Relaxed structures from a DFT study of the etch step (*O)3SiF + PF5(g) → (*O)2SiF2 + *OPF4 (PF5 breaking the Si-O back bond) on α-cristobalite SiO2(101) with 4.9 single silanols per nm²

They can include metastable forms, forms that only their symmetry keeps from distorting, and reference structures, such as a clean host or a free molecule. Many lattices were held, and may come from another functional. Learned potentials proposed many of the starting structures, and made any amorphous part.

A slab (6 F, 15 H, 63 O, 1 P and 32 Si atoms), relaxed in r2SCAN+rVV10 with the first 40 atoms held:
117
Lattice="12.8567 0 0 -2.0524 12.6918 0 0 0 25" pbc="T T F"
H 7.08 2.814 6
H 3.353 5.987 6
H -0.375 9.16 6
H 8.755 12.333 6
H 1.73 0.184 6.474
H 10.859 3.357 6.474
H 7.132 6.53 6.474
H 3.405 9.703 6.474
O 5.86 1.102 7.332
O 2.133 4.275 7.332
O 11.262 7.448 7.332
O 7.535 10.621 7.332
Si 6.589 2.542 7.355
Si 2.862 5.715 7.355
Si -0.866 8.888 7.355
Si 8.264 12.061 7.355
Si 2.254 0.295 7.843
O 9.267 0.518 7.774
Si 11.383 3.467 7.843
O 5.539 3.691 7.774
Si 7.656 6.64 7.843
O 1.812 6.864 7.774
Si 3.929 9.813 7.843
O 10.941 10.037 7.774
O 0 2.816 7.898
O 9.129 5.989 7.898
O 5.402 9.162 7.898
O 1.675 12.335 7.898
Si 5.232 0.017 8.345
O 2.383 1.84 8.29
Si 1.505 3.19 8.345
O 11.512 5.013 8.29
Si 10.634 6.363 8.345
O 7.785 8.186 8.29
Si 6.907 9.536 8.345
O 4.058 11.358 8.29
O 7.806 2.577 8.414
O 4.078 5.75 8.414
O 0.351 8.923 8.414
O 9.481 12.096 8.414
Si 9.11 1.722 8.847
O 10.41 2.679 8.865
Si 5.377 4.892 8.854
O 6.68 5.847 8.865
Si 1.649 8.065 8.855
O 2.953 9.021 8.867
Si 10.777 11.238 8.851
O -0.772 12.189 8.867
O 5.255 0.633 9.837
O 1.541 3.838 9.819
O 10.672 7.013 9.818
O 6.901 10.162 9.836
O 8.945 1.148 10.349
O 5.183 4.303 10.346
O 10.543 10.67 10.344
O 1.442 7.498 10.354
O 0.139 2.128 11.221
O 9.177 5.362 11.199
Si 4.599 0.397 11.288
Si 0.879 3.569 11.26
Si 9.989 6.763 11.252
O 5.473 8.519 11.312
Si 6.271 9.925 11.302
O 1.761 11.673 11.295
O 3.582 1.606 11.617
O -0.172 4.747 11.595
O 8.982 7.977 11.585
O 5.268 11.146 11.664
Si 9.45 1.399 11.867
Si 5.672 4.515 11.878
Si 1.922 7.664 11.894
Si 11.062 10.845 11.867
O -0.327 10.195 12.015
O 10.909 0.773 12.136
O 7.148 3.901 12.105
O 3.395 7.047 12.097
O 9.559 2.968 12.221
O 5.786 6.08 12.248
Si 8.684 4.32 12.345
O 2.029 9.222 12.326
O -1.644 12.403 12.274
O 5.771 0.433 12.409
Si 12.466 1.11 12.376
O 2.04 3.61 12.387
O 11.144 6.748 12.385
Si 4.929 7.442 12.405
O 7.451 9.954 12.406
Si 1.194 10.601 12.37
Si -0.402 5.87 12.744
Si 5.078 12.327 12.743
O 8.387 0.637 12.821
Si 3.355 2.742 12.753
O 4.636 3.723 12.838
O 0.874 6.861 12.832
Si 8.762 9.073 12.76
O 10.036 10.069 12.847
O -0.149 1.812 13.827
O 8.893 5.025 13.801
O 1.348 11.33 13.82
O 5.045 8.044 13.902
H 0.763 1.78 14.157
O 2.99 2.034 14.175
H 9.769 4.905 14.195
O -0.752 5.142 14.158
H 8.704 7.401 14.247
H 5.924 8.246 14.246
O 8.447 8.328 14.167
F 4.92 11.718 14.191
H -0.419 4.245 14.29
H 3.443 1.21 14.389
H 1.517 10.773 14.585
F 7.424 2.318 14.937
F 9.615 2.408 15.205
F 9.089 0.348 15.787
P 8.405 1.715 15.966
F 7.192 1.014 16.699
F 8.724 2.531 17.233

A slab (6 F, 15 H, 63 O, 1 P and 32 Si atoms), relaxed in r2SCAN+rVV10 with the first 40 atoms held:
117
Lattice="12.8567 0 0 -2.0524 12.6918 0 0 0 25" pbc="T T F"
H 7.08 2.814 6
H 3.353 5.987 6
H -0.375 9.16 6
H 8.755 12.333 6
H 1.73 0.184 6.474
H 10.859 3.357 6.474
H 7.132 6.53 6.474
H 3.405 9.703 6.474
O 5.86 1.102 7.332
O 2.133 4.275 7.332
O 11.262 7.448 7.332
O 7.535 10.621 7.332
Si 6.589 2.542 7.355
Si 2.862 5.715 7.355
Si -0.866 8.888 7.355
Si 8.264 12.061 7.355
Si 2.254 0.295 7.843
O 9.267 0.518 7.774
Si 11.383 3.467 7.843
O 5.539 3.691 7.774
Si 7.656 6.64 7.843
O 1.812 6.864 7.774
Si 3.929 9.813 7.843
O 10.941 10.037 7.774
O 0 2.816 7.898
O 9.129 5.989 7.898
O 5.402 9.162 7.898
O 1.675 12.335 7.898
Si 5.232 0.017 8.345
O 2.383 1.84 8.29
Si 1.505 3.19 8.345
O 11.512 5.013 8.29
Si 10.634 6.363 8.345
O 7.785 8.186 8.29
Si 6.907 9.536 8.345
O 4.058 11.358 8.29
O 7.806 2.577 8.414
O 4.078 5.75 8.414
O 0.351 8.923 8.414
O 9.481 12.096 8.414
Si 9.104 1.718 8.851
O 10.411 2.669 8.863
Si 5.376 4.891 8.852
O 6.678 5.847 8.863
Si 1.648 8.058 8.856
O 2.95 9.022 8.869
Si 10.77 11.237 8.852
O -0.771 12.18 8.868
O 1.598 3.905 9.784
O 10.733 7.067 9.788
O 6.901 10.16 9.841
O 5.238 0.571 9.875
O 5.196 4.281 10.338
O 1.466 7.43 10.335
O 10.451 10.705 10.343
O 8.933 1.174 10.376
O 9.104 5.536 11.096
O 0.414 2.087 11.165
Si 1.01 3.586 11.241
Si 10.039 6.848 11.216
Si 4.555 0.309 11.316
O 5.539 8.442 11.292
Si 6.306 9.864 11.308
O 1.692 11.6 11.296
O -0.133 4.662 11.606
O 9.105 8.103 11.569
O 3.603 1.557 11.675
O 5.274 11.051 11.717
Si 9.646 1.59 11.764
Si 5.761 4.459 11.848
Si 11.029 10.844 11.847
O 11.081 0.896 11.914
O 9.798 3.187 11.93
Si 1.934 7.599 11.878
O -0.41 10.085 11.859
O 7.261 3.876 11.99
O 3.432 7.043 12.102
Si 8.767 4.408 12.204
O 5.83 6.017 12.248
Si 12.627 1.124 12.299
O 2.194 3.693 12.338
O 11.183 6.701 12.347
O 1.942 9.156 12.28
Si 1.069 10.505 12.334
O -1.552 12.383 12.259
Si 4.98 7.383 12.4
O 7.457 9.934 12.43
O 5.681 0.213 12.507
Si -0.383 5.804 12.73
Si 3.436 2.75 12.764
O 4.79 3.624 12.837
O 0.916 6.761 12.821
Si 8.798 9.113 12.793
O 10.019 10.164 12.909
O 8.703 1.092 13.002
Si 4.51 11.65 12.977
O -0.066 1.851 13.748
O 8.976 5.037 13.692
F 3.604 10.553 13.66
O 0.985 11.158 13.822
O 5.149 7.99 13.889
H 0.816 1.795 14.146
H 9.859 4.926 14.075
O -0.782 5.091 14.139
O 2.99 2.14 14.207
H 8.803 7.387 14.229
H 6.044 8.063 14.244
O 8.487 8.297 14.16
F 5.427 12.002 14.219
H -0.463 4.189 14.275
F 10.096 0.127 14.499
H 1.606 10.802 14.462
P 8.95 1.223 14.582
H 3.515 1.426 14.581
F 7.606 2.059 14.684
F 9.902 2.417 14.818
F 8.633 0.678 16.013

A slab (6 F, 15 H, 63 O, 1 P and 32 Si atoms), relaxed in r2SCAN+rVV10 with the first 40 atoms held:
117
Lattice="12.8567 0 0 -2.0524 12.6918 0 0 0 25" pbc="T T F"
H 7.08 2.814 6
H 3.353 5.987 6
H -0.375 9.16 6
H 8.755 12.333 6
H 1.73 0.184 6.474
H 10.859 3.357 6.474
H 7.132 6.53 6.474
H 3.405 9.703 6.474
O 5.86 1.102 7.332
O 2.133 4.275 7.332
O 11.262 7.448 7.332
O 7.535 10.621 7.332
Si 6.589 2.542 7.355
Si 2.862 5.715 7.355
Si -0.866 8.888 7.355
Si 8.264 12.061 7.355
Si 2.254 0.295 7.843
O 9.267 0.518 7.774
Si 11.383 3.467 7.843
O 5.539 3.691 7.774
Si 7.656 6.64 7.843
O 1.812 6.864 7.774
Si 3.929 9.813 7.843
O 10.941 10.037 7.774
O 0 2.816 7.898
O 9.129 5.989 7.898
O 5.402 9.162 7.898
O 1.675 12.335 7.898
Si 5.232 0.017 8.345
O 2.383 1.84 8.29
Si 1.505 3.19 8.345
O 11.512 5.013 8.29
Si 10.634 6.363 8.345
O 7.785 8.186 8.29
Si 6.907 9.536 8.345
O 4.058 11.358 8.29
O 7.806 2.577 8.414
O 4.078 5.75 8.414
O 0.351 8.923 8.414
O 9.481 12.096 8.414
Si 9.11 1.723 8.847
O 10.41 2.679 8.865
Si 5.378 4.891 8.854
O 6.68 5.848 8.865
Si 1.649 8.065 8.854
O 2.953 9.02 8.867
Si 10.778 11.237 8.852
O -0.773 12.19 8.867
O 5.242 0.638 9.837
O 1.535 3.844 9.816
O 10.668 7.011 9.82
O 6.904 10.165 9.835
O 8.943 1.151 10.349
O 5.197 4.301 10.348
O 1.444 7.489 10.349
O 10.551 10.665 10.344
O 0.137 2.135 11.225
O 9.191 5.352 11.214
Si 4.589 0.396 11.291
Si 0.875 3.577 11.257
Si 9.991 6.761 11.256
O 5.479 8.515 11.304
Si 6.274 9.923 11.3
O 1.755 11.67 11.288
O 3.58 1.607 11.641
O -0.174 4.756 11.597
O 8.979 7.97 11.592
O 5.267 11.138 11.666
Si 9.453 1.389 11.868
Si 5.685 4.515 11.88
Si 1.934 7.663 11.884
Si 11.071 10.843 11.867
O -0.318 10.197 12.023
O 10.913 0.763 12.126
O 7.158 3.899 12.124
O 3.404 7.036 12.086
O 9.566 2.954 12.24
O 5.8 6.08 12.246
O 2.056 9.223 12.297
O -1.636 12.403 12.265
O 5.77 0.422 12.402
Si 12.469 1.106 12.373
O 2.043 3.627 12.375
Si 8.698 4.31 12.359
O 11.147 6.759 12.388
Si 4.936 7.438 12.397
O 7.454 9.955 12.402
Si 1.205 10.593 12.374
Si -0.396 5.884 12.742
Si 5.079 12.324 12.738
O 8.39 0.628 12.819
Si 3.351 2.76 12.761
O 4.644 3.729 12.84
O 0.885 6.869 12.829
Si 8.764 9.076 12.759
O 10.04 10.068 12.842
O -0.152 1.799 13.828
O 8.914 5 13.822
O 1.332 11.27 13.847
O 5.049 8.044 13.894
H 0.756 1.758 14.168
O 2.962 2.107 14.197
H 9.818 4.958 14.168
O -0.754 5.163 14.159
H 5.93 8.232 14.239
O 8.438 8.343 14.172
F 4.909 11.711 14.187
H -0.375 4.291 14.322
H 8.722 7.426 14.276
H 1.96 10.889 14.467
H 3.521 1.409 14.561
F 6.602 2.045 14.771
F 5.036 0.744 15.634
P 6.217 1.665 16.211
F 7.386 2.559 16.773
F 6.806 0.429 16.908
F 5.173 2.518 16.95

A slab (6 F, 15 H, 63 O, 1 P and 32 Si atoms), relaxed in r2SCAN+rVV10 with the first 40 atoms held:
117
Lattice="12.8567 0 0 -2.0524 12.6918 0 0 0 25" pbc="T T F"
H 7.08 2.814 6
H 3.353 5.987 6
H -0.375 9.16 6
H 8.755 12.333 6
H 1.73 0.184 6.474
H 10.859 3.357 6.474
H 7.132 6.53 6.474
H 3.405 9.703 6.474
O 5.86 1.102 7.332
O 2.133 4.275 7.332
O 11.262 7.448 7.332
O 7.535 10.621 7.332
Si 6.589 2.542 7.355
Si 2.862 5.715 7.355
Si -0.866 8.888 7.355
Si 8.264 12.061 7.355
Si 2.254 0.295 7.843
O 9.267 0.518 7.774
Si 11.383 3.467 7.843
O 5.539 3.691 7.774
Si 7.656 6.64 7.843
O 1.812 6.864 7.774
Si 3.929 9.813 7.843
O 10.941 10.037 7.774
O 0 2.816 7.898
O 9.129 5.989 7.898
O 5.402 9.162 7.898
O 1.675 12.335 7.898
Si 5.232 0.017 8.345
O 2.383 1.84 8.29
Si 1.505 3.19 8.345
O 11.512 5.013 8.29
Si 10.634 6.363 8.345
O 7.785 8.186 8.29
Si 6.907 9.536 8.345
O 4.058 11.358 8.29
O 7.806 2.577 8.414
O 4.078 5.75 8.414
O 0.351 8.923 8.414
O 9.481 12.096 8.414
Si 9.11 1.722 8.847
O 10.41 2.679 8.865
Si 5.378 4.891 8.853
O 6.68 5.848 8.865
Si 1.649 8.064 8.855
O 2.953 9.021 8.867
Si 10.777 11.237 8.851
O -0.772 12.188 8.867
O 5.255 0.632 9.838
O 1.54 3.839 9.82
O 10.672 7.017 9.816
O 6.9 10.164 9.835
O 8.947 1.144 10.347
O 5.188 4.301 10.346
O 10.539 10.669 10.343
O 1.442 7.497 10.354
O 0.139 2.131 11.224
O 9.175 5.368 11.194
Si 9.988 6.768 11.25
Si 4.6 0.403 11.291
Si 0.88 3.572 11.261
O 5.466 8.53 11.314
Si 6.269 9.933 11.302
O 1.759 11.681 11.302
O 3.586 1.615 11.618
O -0.17 4.751 11.597
O 8.983 7.983 11.584
O 5.271 11.158 11.663
Si 9.454 1.403 11.864
Si 5.677 4.521 11.877
Si 1.922 7.667 11.894
Si 11.06 10.846 11.865
O -0.33 10.191 12.007
O 10.911 0.775 12.137
O 7.151 3.907 12.112
O 3.395 7.05 12.099
O 9.565 2.974 12.206
O 5.79 6.087 12.236
Si 8.69 4.324 12.341
O 2.028 9.226 12.321
O -1.641 12.403 12.268
O 5.771 0.439 12.412
Si 12.468 1.11 12.376
O 2.041 3.614 12.388
O 11.144 6.753 12.382
Si 4.929 7.446 12.404
O 7.451 9.96 12.404
Si 1.189 10.603 12.368
Si -0.403 5.875 12.744
Si 5.081 12.335 12.745
O 8.388 0.649 12.821
Si 3.359 2.751 12.754
O 4.638 3.734 12.838
O 0.874 6.866 12.835
Si 8.76 9.079 12.759
O 10.034 10.074 12.848
O -0.142 1.806 13.829
O 8.91 5.025 13.798
O 1.333 11.329 13.821
O 5.053 8.037 13.904
H 0.77 1.773 14.157
O 2.997 2.045 14.177
H 9.798 4.924 14.174
O -0.763 5.151 14.157
H 5.935 8.228 14.246
O 8.441 8.335 14.167
F 4.928 11.725 14.191
H -0.425 4.258 14.302
H 8.708 7.411 14.252
H 3.467 1.234 14.403
H 1.412 10.767 14.596
F 7.535 2.348 14.963
F 9.734 2.399 15.166
F 9.2 0.332 15.719
P 8.537 1.703 15.946
F 7.333 0.999 16.692
F 8.903 2.48 17.224

A slab (6 F, 15 H, 63 O, 1 P and 32 Si atoms), relaxed in r2SCAN+rVV10 with the first 40 atoms held:
117
Lattice="12.8567 0 0 -2.0524 12.6918 0 0 0 25" pbc="T T F"
H 7.08 2.814 6
H 3.353 5.987 6
H -0.375 9.16 6
H 8.755 12.333 6
H 1.73 0.184 6.474
H 10.859 3.357 6.474
H 7.132 6.53 6.474
H 3.405 9.703 6.474
O 5.86 1.102 7.332
O 2.133 4.275 7.332
O 11.262 7.448 7.332
O 7.535 10.621 7.332
Si 6.589 2.542 7.355
Si 2.862 5.715 7.355
Si -0.866 8.888 7.355
Si 8.264 12.061 7.355
Si 2.254 0.295 7.843
O 9.267 0.518 7.774
Si 11.383 3.467 7.843
O 5.539 3.691 7.774
Si 7.656 6.64 7.843
O 1.812 6.864 7.774
Si 3.929 9.813 7.843
O 10.941 10.037 7.774
O 0 2.816 7.898
O 9.129 5.989 7.898
O 5.402 9.162 7.898
O 1.675 12.335 7.898
Si 5.232 0.017 8.345
O 2.383 1.84 8.29
Si 1.505 3.19 8.345
O 11.512 5.013 8.29
Si 10.634 6.363 8.345
O 7.785 8.186 8.29
Si 6.907 9.536 8.345
O 4.058 11.358 8.29
O 7.806 2.577 8.414
O 4.078 5.75 8.414
O 0.351 8.923 8.414
O 9.481 12.096 8.414
Si 9.11 1.724 8.848
O 10.41 2.679 8.866
Si 5.378 4.892 8.855
O 6.681 5.847 8.864
Si 1.646 8.064 8.853
O 2.952 9.019 8.868
Si 10.778 11.237 8.851
O -0.772 12.189 8.867
O 5.261 0.624 9.843
O 1.542 3.834 9.821
O 10.673 7.016 9.816
O 6.906 10.158 9.838
O 1.417 7.492 10.346
O 10.546 10.666 10.342
O 8.943 1.159 10.352
O 5.194 4.311 10.353
O 0.147 2.117 11.223
O 9.203 5.343 11.194
Si 4.604 0.379 11.292
Si 0.887 3.558 11.264
Si 10 6.754 11.252
O 5.479 8.505 11.311
Si 6.286 9.905 11.305
O 1.767 11.655 11.292
O 3.592 1.589 11.627
O -0.166 4.732 11.606
O 8.986 7.956 11.597
O 5.287 11.13 11.676
Si 9.456 1.396 11.872
Si 5.682 4.517 11.887
Si 1.922 7.645 11.877
Si 11.068 10.835 11.865
O 3.394 7.013 12.031
O -0.321 10.179 12.009
O 10.913 0.761 12.123
O 7.161 3.907 12.11
O 9.57 2.96 12.25
Si 8.7 4.318 12.35
O 5.786 6.078 12.276
O 2.039 9.201 12.314
O -1.633 12.393 12.272
O 5.771 0.4 12.422
Si 12.47 1.096 12.373
O 2.05 3.598 12.388
O 11.159 6.744 12.38
Si 4.909 7.433 12.396
O 7.458 9.917 12.412
Si 1.201 10.579 12.363
Si -0.393 5.862 12.747
Si 5.095 12.322 12.737
O 8.386 0.641 12.822
Si 3.365 2.731 12.758
O 4.648 3.709 12.838
O 0.89 6.845 12.835
Si 8.779 9.054 12.776
O 10.042 10.065 12.843
O -0.158 1.793 13.829
O 8.908 5.033 13.801
O 1.36 11.304 13.816
O 4.929 8.047 13.888
H 0.748 1.756 14.169
O 3.001 2.026 14.181
H 9.805 4.984 14.165
O -0.759 5.149 14.164
H 8.663 7.36 14.23
O 8.526 8.315 14.194
F 4.95 11.693 14.195
H -0.399 4.268 14.324
H 5.746 8.368 14.285
H 3.446 1.198 14.391
H 1.473 10.741 14.586
F 7.638 11.391 14.932
F 6.326 9.872 15.776
F 8.668 0.236 16.086
P 6.663 11.363 16.161
F 5.285 11.413 16.908
F 7.634 11.149 17.32

A slab (6 F, 15 H, 63 O, 1 P and 32 Si atoms), relaxed in r2SCAN+rVV10 with the first 40 atoms held:
117
Lattice="12.8567 0 0 -2.0524 12.6918 0 0 0 25" pbc="T T F"
H 7.08 2.814 6
H 3.353 5.987 6
H -0.375 9.16 6
H 8.755 12.333 6
H 1.73 0.184 6.474
H 10.859 3.357 6.474
H 7.132 6.53 6.474
H 3.405 9.703 6.474
O 5.86 1.102 7.332
O 2.133 4.275 7.332
O 11.262 7.448 7.332
O 7.535 10.621 7.332
Si 6.589 2.542 7.355
Si 2.862 5.715 7.355
Si -0.866 8.888 7.355
Si 8.264 12.061 7.355
Si 2.254 0.295 7.843
O 9.267 0.518 7.774
Si 11.383 3.467 7.843
O 5.539 3.691 7.774
Si 7.656 6.64 7.843
O 1.812 6.864 7.774
Si 3.929 9.813 7.843
O 10.941 10.037 7.774
O 0 2.816 7.898
O 9.129 5.989 7.898
O 5.402 9.162 7.898
O 1.675 12.335 7.898
Si 5.232 0.017 8.345
O 2.383 1.84 8.29
Si 1.505 3.19 8.345
O 11.512 5.013 8.29
Si 10.634 6.363 8.345
O 7.785 8.186 8.29
Si 6.907 9.536 8.345
O 4.058 11.358 8.29
O 7.806 2.577 8.414
O 4.078 5.75 8.414
O 0.351 8.923 8.414
O 9.481 12.096 8.414
Si 9.11 1.724 8.848
O 10.41 2.678 8.865
Si 5.376 4.891 8.853
O 6.68 5.846 8.866
Si 1.649 8.064 8.854
O 2.953 9.021 8.867
Si 10.777 11.237 8.851
O -0.772 12.189 8.867
O 5.264 0.629 9.839
O 1.54 3.84 9.818
O 10.679 7.008 9.82
O 6.904 10.16 9.837
O 5.168 4.303 10.343
O 10.543 10.667 10.344
O 8.942 1.163 10.355
O 1.443 7.495 10.352
O 0.156 2.113 11.215
O 9.193 5.343 11.19
Si 4.613 0.385 11.291
Si 0.886 3.56 11.26
Si 10.004 6.745 11.256
O 5.484 8.512 11.314
Si 6.283 9.918 11.306
O 1.774 11.662 11.29
O 3.594 1.591 11.622
O -0.17 4.727 11.609
O 8.991 7.954 11.59
O 5.286 11.141 11.675
Si 9.451 1.4 11.874
Si 5.671 4.506 11.87
Si 1.929 7.655 11.89
Si 11.067 10.833 11.866
O -0.318 10.189 12.004
O 10.914 0.778 12.13
O 7.148 3.883 12.064
O 3.404 7.037 12.083
O 5.795 6.068 12.248
O 9.554 2.961 12.271
Si 8.675 4.317 12.338
O 2.039 9.213 12.324
O -1.645 12.39 12.278
O 5.782 0.418 12.415
Si 12.474 1.102 12.371
O 2.053 3.601 12.381
O 11.157 6.729 12.389
Si 4.936 7.431 12.402
O 7.468 9.94 12.404
Si 1.202 10.591 12.363
O 8.396 0.634 12.834
Si 3.363 2.731 12.752
O 4.645 3.712 12.839
Si -0.388 5.855 12.758
O 0.885 6.853 12.829
Si 8.774 9.053 12.762
O 10.049 10.049 12.847
Si 5.09 12.316 12.759
O -0.136 1.807 13.821
O 8.843 5.058 13.782
O 1.35 11.318 13.816
O 5.044 8.027 13.901
H 0.781 1.792 14.138
O 2.992 2.021 14.172
O -0.701 5.142 14.182
H 8.695 7.371 14.23
O 8.461 8.307 14.17
F 4.934 11.698 14.201
H -0.447 4.216 14.288
H 9.632 4.818 14.285
H 5.921 8.224 14.251
H 3.416 1.177 14.367
H 1.558 10.761 14.571
F 10.196 0.723 15.264
F 8.065 2.368 15.264
F 10.198 2.93 15.347
P 9.299 1.76 15.96
F 8.404 0.609 16.558
F 9.668 2.233 17.378

A slab (6 F, 15 H, 63 O, 1 P and 32 Si atoms), relaxed in r2SCAN+rVV10 with the first 40 atoms held:
117
Lattice="12.8567 0 0 -2.0524 12.6918 0 0 0 25" pbc="T T F"
H 7.08 2.814 6
H 3.353 5.987 6
H -0.375 9.16 6
H 8.755 12.333 6
H 1.73 0.184 6.474
H 10.859 3.357 6.474
H 7.132 6.53 6.474
H 3.405 9.703 6.474
O 5.86 1.102 7.332
O 2.133 4.275 7.332
O 11.262 7.448 7.332
O 7.535 10.621 7.332
Si 6.589 2.542 7.355
Si 2.862 5.715 7.355
Si -0.866 8.888 7.355
Si 8.264 12.061 7.355
Si 2.254 0.295 7.843
O 9.267 0.518 7.774
Si 11.383 3.467 7.843
O 5.539 3.691 7.774
Si 7.656 6.64 7.843
O 1.812 6.864 7.774
Si 3.929 9.813 7.843
O 10.941 10.037 7.774
O 0 2.816 7.898
O 9.129 5.989 7.898
O 5.402 9.162 7.898
O 1.675 12.335 7.898
Si 5.232 0.017 8.345
O 2.383 1.84 8.29
Si 1.505 3.19 8.345
O 11.512 5.013 8.29
Si 10.634 6.363 8.345
O 7.785 8.186 8.29
Si 6.907 9.536 8.345
O 4.058 11.358 8.29
O 7.806 2.577 8.414
O 4.078 5.75 8.414
O 0.351 8.923 8.414
O 9.481 12.096 8.414
Si 9.104 1.719 8.867
O 10.412 2.666 8.86
Si 5.375 4.891 8.856
O 6.68 5.841 8.86
Si 1.648 8.063 8.858
O 2.956 9.016 8.868
Si 10.772 11.238 8.854
O -0.771 12.182 8.867
O 1.581 3.868 9.801
O 10.758 7.093 9.772
O 6.875 10.15 9.838
O 5.264 0.578 9.863
O 8.943 1.231 10.423
O 5.181 4.301 10.353
O 1.439 7.491 10.358
O 10.466 10.722 10.354
O 9.015 5.673 11.036
O 0.223 2.149 11.207
Si 10.031 6.927 11.186
O 5.673 8.197 11.177
O 1.668 11.549 11.19
Si 4.578 0.23 11.28
Si 0.971 3.583 11.257
Si 6.235 9.713 11.25
O 9.142 8.216 11.517
O -0.093 4.735 11.614
O 4.98 10.674 11.621
O 3.592 1.445 11.658
Si 9.557 1.746 11.836
O 9.789 3.34 11.855
Si 5.711 4.404 11.883
Si 1.905 7.663 11.903
Si 10.962 10.912 11.881
O 7.253 3.92 11.994
O -0.472 10.164 11.991
Si 8.736 4.541 12.147
O 3.404 7.104 12.086
O 10.919 0.974 12.184
O 2.183 3.596 12.332
O 11.16 6.733 12.323
Si 1.043 10.569 12.335
O -1.669 12.461 12.271
O 5.725 0.066 12.433
Si 12.508 1.198 12.394
O 5.703 5.914 12.425
Si 4.968 7.344 12.381
O 1.909 9.213 12.35
O 7.356 9.911 12.39
Si -0.399 5.858 12.736
Si 3.409 2.623 12.751
O 4.779 3.475 12.823
Si 8.735 9.16 12.763
O 0.887 6.831 12.85
O 9.904 10.266 12.921
Si 4.541 11.495 12.925
O 8.434 1.447 13.025
O 8.976 5.212 13.613
O -0.057 1.914 13.825
O 5.147 8.126 13.786
O 1.07 11.357 13.766
F 5.825 11.773 13.779
F 3.654 10.66 13.934
H 9.829 5.025 14.035
H 0.862 1.875 14.14
O -0.82 5.141 14.134
H 8.74 7.372 14.13
O 8.442 8.293 14.102
O 2.956 1.957 14.169
H 6.038 8.191 14.153
H 3.215 1.036 14.304
H -0.514 4.236 14.283
H 1.773 11.069 14.358
F 6.856 1.277 14.642
P 8.361 1.788 14.556
F 9.87 2.37 14.56
F 7.879 3.161 15.081
F 8.783 0.766 15.629

A slab (6 F, 15 H, 63 O, 1 P and 32 Si atoms), relaxed in r2SCAN+rVV10 with the first 40 atoms held:
117
Lattice="12.8567 0 0 -2.0524 12.6918 0 0 0 25" pbc="T T F"
H 7.08 2.814 6
H 3.353 5.987 6
H -0.375 9.16 6
H 8.755 12.333 6
H 1.73 0.184 6.474
H 10.859 3.357 6.474
H 7.132 6.53 6.474
H 3.405 9.703 6.474
O 5.86 1.102 7.332
O 2.133 4.275 7.332
O 11.262 7.448 7.332
O 7.535 10.621 7.332
Si 6.589 2.542 7.355
Si 2.862 5.715 7.355
Si -0.866 8.888 7.355
Si 8.264 12.061 7.355
Si 2.254 0.295 7.843
O 9.267 0.518 7.774
Si 11.383 3.467 7.843
O 5.539 3.691 7.774
Si 7.656 6.64 7.843
O 1.812 6.864 7.774
Si 3.929 9.813 7.843
O 10.941 10.037 7.774
O 0 2.816 7.898
O 9.129 5.989 7.898
O 5.402 9.162 7.898
O 1.675 12.335 7.898
Si 5.232 0.017 8.345
O 2.383 1.84 8.29
Si 1.505 3.19 8.345
O 11.512 5.013 8.29
Si 10.634 6.363 8.345
O 7.785 8.186 8.29
Si 6.907 9.536 8.345
O 4.058 11.358 8.29
O 7.806 2.577 8.414
O 4.078 5.75 8.414
O 0.351 8.923 8.414
O 9.481 12.096 8.414
Si 9.104 1.718 8.852
O 10.411 2.668 8.863
Si 5.376 4.89 8.853
O 6.677 5.847 8.862
Si 1.648 8.059 8.856
O 2.951 9.021 8.87
Si 10.77 11.237 8.853
O -0.771 12.18 8.868
O 1.601 3.908 9.783
O 10.731 7.065 9.789
O 6.9 10.158 9.841
O 5.247 0.571 9.873
O 5.191 4.282 10.341
O 1.46 7.439 10.338
O 10.453 10.708 10.345
O 8.931 1.177 10.378
O 9.086 5.548 11.099
O 0.416 2.09 11.161
Si 1.013 3.589 11.24
Si 10.033 6.852 11.216
Si 4.557 0.3 11.307
O 5.548 8.418 11.279
Si 6.298 9.85 11.303
O 1.689 11.593 11.275
O -0.13 4.664 11.605
O 9.109 8.115 11.567
O 3.598 1.544 11.657
O 5.25 11.024 11.707
Si 9.643 1.601 11.765
O 11.078 0.908 11.912
O 9.794 3.199 11.925
Si 5.749 4.448 11.855
Si 1.924 7.605 11.882
O -0.419 10.092 11.876
Si 11.022 10.853 11.851
O 7.254 3.874 11.993
O 3.423 7.051 12.099
Si 8.757 4.414 12.204
Si 12.624 1.135 12.297
O 2.199 3.691 12.336
O 5.81 6.002 12.27
O 11.176 6.696 12.347
O 1.928 9.16 12.293
Si 1.065 10.516 12.329
O -1.557 12.392 12.262
Si 4.974 7.378 12.398
O 7.445 9.932 12.43
O 5.676 0.198 12.502
Si -0.388 5.802 12.731
Si 3.428 2.727 12.755
O 4.782 3.6 12.839
O 0.908 6.765 12.824
Si 8.79 9.119 12.793
O 10.005 10.179 12.911
O 8.701 1.111 13.007
Si 4.504 11.634 12.974
O -0.069 1.869 13.743
O 8.966 5.044 13.691
F 3.598 10.548 13.672
O 1.004 11.21 13.804
O 5.143 8.007 13.878
H 0.819 1.827 14.132
H 9.846 4.926 14.08
O -0.786 5.085 14.138
O 2.975 2.079 14.181
H 8.799 7.39 14.227
H 6.037 8.074 14.237
O 8.481 8.3 14.158
F 5.445 11.984 14.196
H -0.474 4.179 14.267
H 3.375 1.24 14.432
F 10.113 0.16 14.498
H 1.579 10.818 14.465
P 8.947 1.236 14.587
F 7.595 2.058 14.693
F 9.883 2.439 14.839
F 8.627 0.664 16.006
